Relaxed structures: R-3 MgTiO3(0001) on R-3m Ba3P2O8(0001)

4 cells of MgTiO3(0001) on 3 of Ba3P2O8(0001), with [11-20] along [10-10]; the film is strained by −4.3% and −4.3% in the plane and +3.3% along its normal. The learned potential PET-MAD placed the film on the substrate, for up to three pairs of terminations. DFT then relaxed up to 6 Å on each side of the interface, with the rest of the substrate held and the rest of the film rigid, and the same atoms of each slab alone.

The interface (27 Ba, 32 Mg, 168 O, 18 P and 32 Ti atoms), relaxed in r2SCAN+rVV10:
277
Lattice="0 9.6562 0 -8.3626 -4.8281 0 0 0 51.84" pbc="T T F"
Ba -5.574 -0.001 6.649
Ba -8.362 4.827 6.649
Ba -2.787 4.827 6.649
O -6.828 -2.487 7.083
O -2.795 0.162 7.076
O -7.106 2.331 7.084
O -4.04 2.342 7.083
O -1.531 2.331 7.084
O -5.583 4.99 7.076
O -0.008 4.99 7.076
O -4.319 7.159 7.084
O -1.253 7.17 7.083
P -5.577 -3.219 7.619
P -2.789 1.609 7.619
P -0.002 6.437 7.619
Ba -2.787 -1.606 9.12
Ba -5.574 3.222 9.12
Ba 0.001 3.222 9.12
O -5.574 -0.002 9.174
O -2.79 1.602 9.162
O -2.787 4.827 9.174
O -5.578 6.43 9.162
O -0.003 6.43 9.162
O 0.001 9.655 9.174
P -5.575 0 10.714
P 0 0 10.714
P -2.787 4.828 10.714
O -6.835 -0.727 11.236
O -4.315 -0.727 11.236
O -1.26 -0.727 11.236
O -5.575 1.455 11.236
O 0 1.455 11.236
O -7.103 4.101 11.236
O -4.047 4.101 11.236
O -1.528 4.101 11.236
O -2.788 6.283 11.236
Ba -5.575 -3.219 11.776
Ba -2.788 1.609 11.776
Ba 0 6.438 11.776
Ba -2.788 -1.609 13.502
Ba -5.575 3.219 13.502
Ba 0 3.219 13.502
O -7.103 -4.101 14.042
O -5.575 -1.455 14.042
O -6.835 0.727 14.042
O -4.315 0.727 14.042
O -1.26 0.727 14.042
O -2.788 3.373 14.042
O -4.047 5.556 14.042
O -1.528 5.556 14.042
O 0 8.201 14.042
P -5.575 0 14.572
P 0 0 14.572
P -2.788 4.828 14.572
Ba -5.575 -3.219 16.122
O -2.788 -1.609 16.139
O -5.575 0 16.106
O 0 0 16.106
Ba -2.788 1.609 16.122
O -5.575 3.219 16.139
O 0 3.219 16.139
O -2.788 4.828 16.106
Ba 0 6.438 16.122
P -2.788 -1.609 17.673
P -5.575 3.219 17.673
P 0 3.219 17.673
O -7.103 -2.337 18.203
O -4.047 -2.337 18.203
O -2.788 -0.155 18.203
O -6.835 2.491 18.203
O -4.315 2.491 18.203
O -1.26 2.491 18.203
O -5.575 4.673 18.203
O 0 4.673 18.203
O -1.528 7.319 18.203
Ba -5.575 0 18.743
Ba 0 0 18.743
Ba -2.788 4.828 18.743
Ba -5.575 -3.219 20.469
Ba -2.788 1.609 20.469
Ba 0 6.438 20.469
O -8.354 -3.067 20.985
O -7.105 -0.873 20.984
O -4.047 -0.872 20.984
O -5.576 1.76 21.045
O -6.838 3.949 21.046
O -4.311 3.948 21.046
O -1.267 3.94 20.984
O -2.796 6.588 20.985
O -1.519 8.77 20.983
P -2.787 -1.609 21.502
P 0 3.219 21.511
P -5.575 3.219 21.578
O -2.786 -1.608 23.038
O 0 3.22 23.047
O -5.601 -2.971 23.13
Ba -5.601 -0.04 23.117
Ba -0.024 0.043 23.117
O -2.56 1.511 23.13
O -5.576 3.218 23.111
Ba -2.738 4.826 23.117
O -0.199 6.292 23.131
P -5.575 -3.213 24.645
P -2.783 1.608 24.646
P -0.003 6.435 24.646
O -6.837 -3.935 25.124
O -7.111 0.875 25.126
O -4.043 0.861 25.082
O -2.778 3.061 25.126
O -4.299 5.725 25.082
O -0.019 7.9 25.083
O -5.564 -1.798 25.378
O -1.563 0.891 25.378
O -1.235 5.737 25.378
Ba -2.787 -1.609 25.565
Ba 0.001 3.219 25.654
Ba -5.575 3.22 25.827
Mg -5.54 -1.6 27.347
Mg -1.403 0.772 27.347
Mg -1.418 5.659 27.347
O -8.302 -3.086 28.078
O -7.112 -0.818 28.078
O -4.054 -0.698 28.119
O -5.522 1.515 28.148
O -1.308 3.907 28.079
O -7.077 4.028 28.148
O -4.123 4.118 28.148
O -2.941 6.496 28.118
O -1.365 8.691 28.119
O -2.885 1.607 28.195
O -8.315 1.698 28.196
O -5.522 6.355 28.196
Ti -7.006 -3.997 28.949
Ti -6.971 0.76 28.949
Ti -2.745 3.24 28.949
Mg -5.574 3.22 29.049
Ti -2.787 -1.608 29.089
Ti -4.167 0.777 29.446
Ti -4.162 5.66 29.446
Ti -0.031 8.052 29.446
Ti -8.362 -1.608 29.515
O -6.944 2.363 30.348
O -4.146 2.462 30.348
O -5.632 4.836 30.348
O -7.038 -2.539 30.406
O -2.874 -0.108 30.445
O -8.217 0.004 30.406
O -5.642 0.099 30.384
O -1.467 2.539 30.406
O -2.837 4.722 30.384
O -8.243 4.839 30.384
O -4.042 7.223 30.445
O -1.444 7.374 30.445
Mg -5.576 -1.603 31.399
Mg -1.388 0.805 31.399
Mg -1.396 5.63 31.399
Mg -5.574 3.22 31.565
Mg -6.973 -4.026 31.861
Mg -2.786 -1.608 31.923
Mg -6.961 0.804 31.861
Mg -2.787 3.228 31.861
O -5.518 -3.094 32.894
O -6.889 -0.913 32.893
O -4.316 -0.815 32.893
O -1.336 -0.68 32.894
O -2.707 1.501 32.893
O -0.135 1.599 32.893
O -5.518 1.734 32.894
O -6.889 3.915 32.893
O -4.316 4.013 32.893
O -1.336 4.149 32.894
O -2.707 6.329 32.893
O -0.135 6.427 32.893
Ti -8.361 -1.608 33.741
Ti -4.179 0.806 33.741
Ti -8.361 3.22 33.741
Ti -4.179 5.634 33.741
Ti -5.573 -1.607 34.335
Ti -1.392 0.807 34.335
Ti -5.573 3.221 34.335
Ti -1.392 5.635 34.335
O -7.046 -2.301 35.182
O -5.439 0.015 35.183
O -2.865 0.113 35.182
O -4.237 2.293 35.182
O -1.258 2.429 35.183
O -7.046 2.527 35.182
O -0.056 4.707 35.182
O -5.439 4.843 35.183
O -2.865 4.941 35.182
O -4.237 7.121 35.182
O -1.258 7.257 35.183
O -0.056 9.535 35.182
Mg -6.968 -4.021 36.17
Mg -2.787 -1.607 36.17
Mg -6.968 0.807 36.17
Mg -2.787 3.221 36.17
Mg -8.361 -1.608 36.657
Mg -4.18 0.806 36.657
Mg -8.361 3.22 36.657
Mg -4.18 5.635 36.657
O -8.282 -3.327 37.645
O -5.71 -3.229 37.644
O -4.101 -0.913 37.645
O -1.528 -0.815 37.644
O -6.911 -0.68 37.645
O -8.282 1.501 37.645
O -5.71 1.599 37.644
O -2.73 1.734 37.645
O -4.101 3.915 37.645
O -1.528 4.013 37.644
O -6.911 4.149 37.645
O -2.73 6.563 37.645
Ti -5.573 -1.608 38.492
Ti -1.392 0.806 38.492
Ti -5.573 3.22 38.492
Ti -1.392 5.634 38.492
Ti -6.967 -4.021 39.086
Ti -2.786 -1.607 39.086
Ti -6.967 0.807 39.086
Ti -2.786 3.221 39.086
O -6.833 -2.399 39.934
O -4.258 -2.301 39.933
O -5.63 -0.121 39.934
O -2.651 0.015 39.934
O -0.077 0.113 39.933
O -1.449 2.293 39.934
O -6.833 2.429 39.934
O -4.258 2.527 39.933
O -5.63 4.707 39.934
O -2.651 4.843 39.934
O -0.077 4.941 39.933
O -1.449 7.121 39.934
Mg -8.361 -1.606 40.938
Mg -4.18 0.808 40.938
Mg -8.361 3.222 40.938
Mg -4.18 5.636 40.938
Mg -5.574 -1.606 41.402
Mg -1.392 0.808 41.402
Mg -5.574 3.222 41.402
Mg -1.392 5.636 41.402
O -8.304 -3.11 42.412
O -7.089 -0.806 42.411
O -4.123 -0.696 42.412
O -5.508 1.51 42.413
O -2.907 1.608 42.411
O -8.304 1.718 42.412
O -1.327 3.924 42.413
O -7.089 4.022 42.411
O -4.123 4.133 42.412
O -5.508 6.338 42.413
O -2.907 6.436 42.411
O -1.327 8.752 42.413
Ti -6.967 -4.021 43.316
Ti -2.786 -1.607 43.316
Ti -6.967 0.807 43.316
Ti -2.786 3.221 43.316
Ti -8.361 -1.607 43.798
Ti -4.18 0.808 43.798
Ti -8.361 3.222 43.798
Ti -4.18 5.636 43.798
O -7.09 -2.549 44.694
O -2.909 -0.135 44.694
O -8.179 -0.036 44.696
O -5.63 0.178 44.696
O -7.09 2.279 44.694
O -3.997 2.378 44.696
O -1.448 2.592 44.696
O -2.909 4.693 44.694
O -8.179 4.792 44.696
O -5.63 5.006 44.696
O -3.997 7.206 44.696
O -1.448 7.42 44.696
Mg -5.573 -1.608 45.202
Mg -1.392 0.806 45.202
Mg -5.573 3.22 45.202
Mg -1.392 5.634 45.202

The strained slab of R-3 MgTiO3(0001) alone (32 Mg, 96 O and 32 Ti atoms), relaxed in r2SCAN+rVV10:
160
Lattice="0 9.6562 0 -8.3626 -4.8281 0 0 0 30.72" pbc="T T F"
Mg -5.575 -1.606 6.603
Mg -1.393 0.806 6.603
Mg -5.574 3.219 6.603
Mg -1.392 5.634 6.603
O -8.234 -3.078 7.072
O -7.154 -0.761 7.072
O -4.052 -0.664 7.072
O -5.518 1.429 7.072
O -2.972 1.653 7.071
O -8.233 1.751 7.072
O -1.337 3.844 7.072
O -7.152 4.067 7.072
O -4.053 4.165 7.073
O -5.518 6.26 7.072
O -2.971 6.48 7.072
O -1.336 8.672 7.073
Ti -6.968 -4.021 7.971
Ti -2.787 -1.608 7.971
Ti -6.969 0.807 7.972
Ti -2.787 3.22 7.971
Ti -8.362 -1.608 8.453
Ti -4.181 0.806 8.453
Ti -4.18 5.634 8.453
Ti 0 8.05 8.453
O -7.023 -2.517 9.36
O -2.841 -0.103 9.36
O -8.243 0.007 9.36
O -5.638 0.102 9.36
O -7.023 2.311 9.36
O -4.062 2.421 9.36
O -1.457 2.516 9.36
O -2.841 4.724 9.36
O -8.243 4.836 9.36
O -5.638 4.931 9.36
O -4.061 7.25 9.36
O -1.457 7.345 9.36
Mg -5.574 -1.608 10.371
Mg -1.393 0.807 10.371
Mg -5.574 3.221 10.371
Mg -1.393 5.635 10.372
Mg -6.968 -4.021 10.845
Mg -2.787 -1.607 10.845
Mg -6.968 0.807 10.845
Mg -2.787 3.221 10.845
O -5.518 -3.093 11.841
O -6.889 -0.913 11.84
O -4.316 -0.814 11.84
O -1.337 -0.679 11.841
O -2.708 1.502 11.84
O -0.135 1.6 11.84
O -5.518 1.735 11.841
O -6.889 3.916 11.84
O -4.316 4.014 11.84
O -1.337 4.149 11.841
O -2.708 6.33 11.84
O -0.135 6.428 11.84
Ti -8.361 -1.607 12.688
Ti -4.18 0.807 12.688
Ti -8.361 3.221 12.688
Ti -4.18 5.635 12.688
Ti -5.574 -1.606 13.282
Ti -1.392 0.808 13.282
Ti -5.574 3.222 13.282
Ti -1.392 5.636 13.282
O -7.046 -2.3 14.129
O -5.439 0.016 14.13
O -2.865 0.114 14.129
O -4.237 2.293 14.129
O -1.258 2.43 14.13
O -7.046 2.528 14.129
O -0.056 4.707 14.129
O -5.439 4.844 14.13
O -2.865 4.942 14.129
O -4.237 7.122 14.129
O -1.258 7.258 14.13
O -0.056 9.536 14.129
Mg -6.968 -4.021 15.117
Mg -2.787 -1.607 15.117
Mg -6.968 0.808 15.117
Mg -2.787 3.222 15.117
Mg -4.181 0.807 15.604
Mg 0.001 3.221 15.604
Mg -4.181 5.635 15.604
Mg 0.001 8.049 15.604
O -8.283 -3.327 16.591
O -5.71 -3.228 16.591
O -4.101 -0.913 16.591
O -1.529 -0.814 16.591
O -6.912 -0.679 16.592
O -8.283 1.502 16.591
O -5.71 1.6 16.591
O -2.731 1.735 16.592
O -4.101 3.916 16.591
O -1.529 4.014 16.591
O -6.912 4.149 16.592
O -2.731 6.563 16.592
Ti -5.573 -1.607 17.439
Ti -1.392 0.807 17.439
Ti -5.573 3.221 17.439
Ti -1.392 5.635 17.439
Ti -6.967 -4.02 18.033
Ti -2.786 -1.606 18.033
Ti -6.967 0.808 18.033
Ti -2.786 3.222 18.033
O -6.833 -2.398 18.881
O -4.259 -2.3 18.88
O -5.631 -0.121 18.881
O -2.652 0.015 18.881
O -0.077 0.114 18.88
O -1.45 2.293 18.881
O -6.833 2.43 18.881
O -4.259 2.528 18.88
O -5.631 4.707 18.881
O -2.652 4.844 18.881
O -0.077 4.942 18.88
O -1.45 7.122 18.881
Mg -8.361 -1.606 19.885
Mg -4.18 0.809 19.885
Mg -8.361 3.223 19.885
Mg -4.18 5.637 19.885
Mg -5.574 -1.606 20.349
Mg -1.393 0.808 20.349
Mg -5.574 3.223 20.349
Mg -1.393 5.637 20.349
O -8.304 -3.109 21.358
O -7.089 -0.805 21.358
O -4.123 -0.695 21.358
O -5.508 1.511 21.359
O -2.908 1.609 21.358
O -8.304 1.719 21.358
O -1.327 3.925 21.359
O -7.089 4.023 21.358
O -4.123 4.133 21.358
O -5.508 6.339 21.359
O -2.908 6.437 21.358
O -1.327 8.753 21.359
Ti -6.968 -4.02 22.263
Ti -2.786 -1.606 22.263
Ti -6.968 0.808 22.263
Ti -2.786 3.222 22.263
Ti -8.361 -1.606 22.745
Ti -4.18 0.808 22.745
Ti -8.361 3.222 22.745
Ti -4.18 5.636 22.745
O -7.09 -2.548 23.641
O -2.909 -0.134 23.641
O -8.179 -0.035 23.643
O -5.63 0.179 23.643
O -7.09 2.28 23.641
O -3.998 2.379 23.643
O -1.449 2.593 23.643
O -2.909 4.694 23.641
O -8.179 4.793 23.643
O -5.63 5.007 23.643
O -3.998 7.207 23.643
O -1.449 7.421 23.643
Mg -5.574 -1.607 24.149
Mg -1.392 0.807 24.149
Mg -5.574 3.221 24.149
Mg -1.392 5.635 24.149
